Relaxed crystal structures

SnI2O6F2 (P21), relaxed in r2SCAN+rVV10:
{"group": "P2_1", "cell": {"a": 5.415, "b": 9.872, "c": 6.15, "beta": 104.76}, "sites": [["Sn", "2a", 0.1957, 0, 0.2889], ["I", "2a", 0.1954, 0.3886, 0.3578], ["I", "2a", 0.4105, 0.6188, 0.0597], ["O", "2a", 0.0521, 0.8743, 0.4875], ["O", "2a", 0.1376, 0.5662, 0.2856], ["O", "2a", 0.1402, 0.6065, 0.8101], ["O", "2a", 0.3475, 0.1346, 0.1045], ["O", "2a", 0.4604, 0.4033, 0.6111], ["O", "2a", 0.4757, 0.4416, 0.1244], ["F", "2a", 0.0998, 0.8628, 0.048], ["F", "2a", 0.2941, 0.1369, 0.5333]]}

ZrSnO3 (R3m), relaxed in r2SCAN+rVV10:
{"group": "R3m", "cell": {"a": 5.908, "c": 7.211}, "sites": [["Zr", "3a", 0, 0, 0], ["Sn", "3a", 0, 0, 0.4334], ["O", "9b", 0.1805, 0.8195, 0.8849]]}

SnNb2O6 (R3m), relaxed in r2SCAN+rVV10:
{"group": "R3m", "cell": {"a": 5.621, "c": 13.845}, "sites": [["Sn", "3a", 0, 0, 0], ["Nb", "3a", 0, 0, 0.2306], ["Nb", "3a", 0, 0, 0.7254], ["O", "9b", 0.1683, 0.8317, 0.2942], ["O", "9b", 0.1748, 0.8252, 0.786]]}

Ba2TiSnO6 (Amm2), relaxed in r2SCAN+rVV10:
{"group": "Amm2", "cell": {"a": 8.053, "b": 5.776, "c": 5.799}, "sites": [["Ti", "2a", 0, 0, 0.022], ["Sn", "2b", 0.5, 0, -0.0053], ["Ba", "4c", 0.2447, 0, 0.5], ["O", "4c", 0.2418, 0, 0.9875], ["O", "4d", 0, 0.2419, 0.2317], ["O", "4e", 0.5, 0.2495, 0.2444]]}

Zn2TiSnO6 (R3), relaxed in r2SCAN+rVV10:
{"group": "R3", "cell": {"a": 5.177, "c": 13.773}, "sites": [["Zn", "3a", 0, 0, 0.2859], ["Zn", "3a", 0, 0, 0.7759], ["Sn", "3a", 0, 0, -0.0009], ["Ti", "3a", 0, 0, 0.5022], ["O", "9b", 0.0451, 0.3617, 0.0703], ["O", "9b", 0.6613, 0.9646, 0.5684]]}

SnTaO3F (Pna21), relaxed in r2SCAN:
{"group": "Pna2_1", "cell": {"a": 5.594, "b": 4.966, "c": 12.321}, "sites": [["Sn", "4a", 1.0521, 0.9979, 0.009], ["Ta", "4a", 0.4064, 0.008, 0.2275], ["O", "4a", 0.3786, 0.1583, 0.0803], ["O", "4a", 0.1024, 0.7929, 0.1782], ["O", "4a", 0.1626, 0.2823, 0.2748], ["F", "4a", 0.355, 0.8388, 0.3734]]}

SnNbO3F (Pna21), relaxed in r2SCAN+rVV10:
{"group": "Pna2_1", "cell": {"a": 5.619, "b": 4.964, "c": 12.164}, "sites": [["Sn", "4a", 0.0551, 1.0001, 0.009], ["Nb", "4a", 0.419, 0.0056, 0.2306], ["O", "4a", 0.3793, 0.1598, 0.0834], ["O", "4a", 0.0955, 0.798, 0.182], ["O", "4a", 0.1632, 0.2869, 0.2805], ["F", "4a", 0.3465, 0.8389, 0.3797]]}

SnNbO3F (Cc), relaxed in r2SCAN+rVV10:
{"group": "Cc", "cell": {"a": 12.545, "b": 4.936, "c": 5.625, "beta": 102.5}, "sites": [["Sn", "4a", 0.009, 0.7482, 0.9484], ["Nb", "4a", 0.2296, 0.7582, 0.695], ["O", "4a", 0.084, 0.9168, 0.6662], ["O", "4a", 0.1804, 0.5335, 0.9782], ["O", "4a", 0.281, 0.0155, 0.9885], ["F", "4a", 0.3797, 0.5853, 0.8053]]}

SnNbO3Cl (Cc), relaxed in r2SCAN:
{"group": "Cc", "cell": {"a": 14.648, "b": 5.135, "c": 5.682, "beta": 101.88}, "sites": [["Sn", "4a", 0.0077, 0.7564, 0.9478], ["Nb", "4a", 0.1887, 0.7526, 0.6638], ["O", "4a", 0.061, 0.8938, 0.6431], ["O", "4a", 0.1486, 0.5556, 0.9841], ["O", "4a", 0.2145, 0.0531, 0.9261], ["Cl", "4a", 0.3518, 0.668, 0.8452]]}

SnTaO3F (Pc), relaxed in r2SCAN+rVV10:
{"group": "Pc", "cell": {"a": 6.999, "b": 4.965, "c": 5.579, "beta": 104.98}, "sites": [["Sn", "2a", 0.018, 0.7478, 0.061], ["Ta", "2a", 0.4097, 0.7546, 0.5494], ["O", "2a", 0.1345, 0.9018, 0.4301], ["O", "2a", 0.3019, 0.549, 0.2008], ["O", "2a", 0.4847, 0.0382, 0.3341], ["F", "2a", 0.657, 0.5838, 0.5666]]}

SnTaO3F (Cc), relaxed in r2SCAN+rVV10:
{"group": "Cc", "cell": {"a": 12.589, "b": 4.931, "c": 5.588, "beta": 102.71}, "sites": [["Sn", "4a", 0.009, 0.7449, 0.9484], ["Ta", "4a", 0.229, 0.7602, 0.7069], ["O", "4a", 0.0826, 0.9151, 0.6626], ["O", "4a", 0.1796, 0.53, 0.9707], ["O", "4a", 0.28, 0.0139, 0.9863], ["F", "4a", 0.3771, 0.5833, 0.7998]]}

SnTaO3F (Cc), relaxed in r2SCAN:
{"group": "Cc", "cell": {"a": 12.739, "b": 4.963, "c": 5.607, "beta": 102.37}, "sites": [["Sn", "4a", 0.009, 0.748, 0.9484], ["Ta", "4a", 0.2251, 0.758, 0.7014], ["O", "4a", 0.0792, 0.9108, 0.6588], ["O", "4a", 0.175, 0.5353, 0.9727], ["O", "4a", 0.2715, 0.0204, 0.9755], ["F", "4a", 0.3702, 0.5881, 0.801]]}
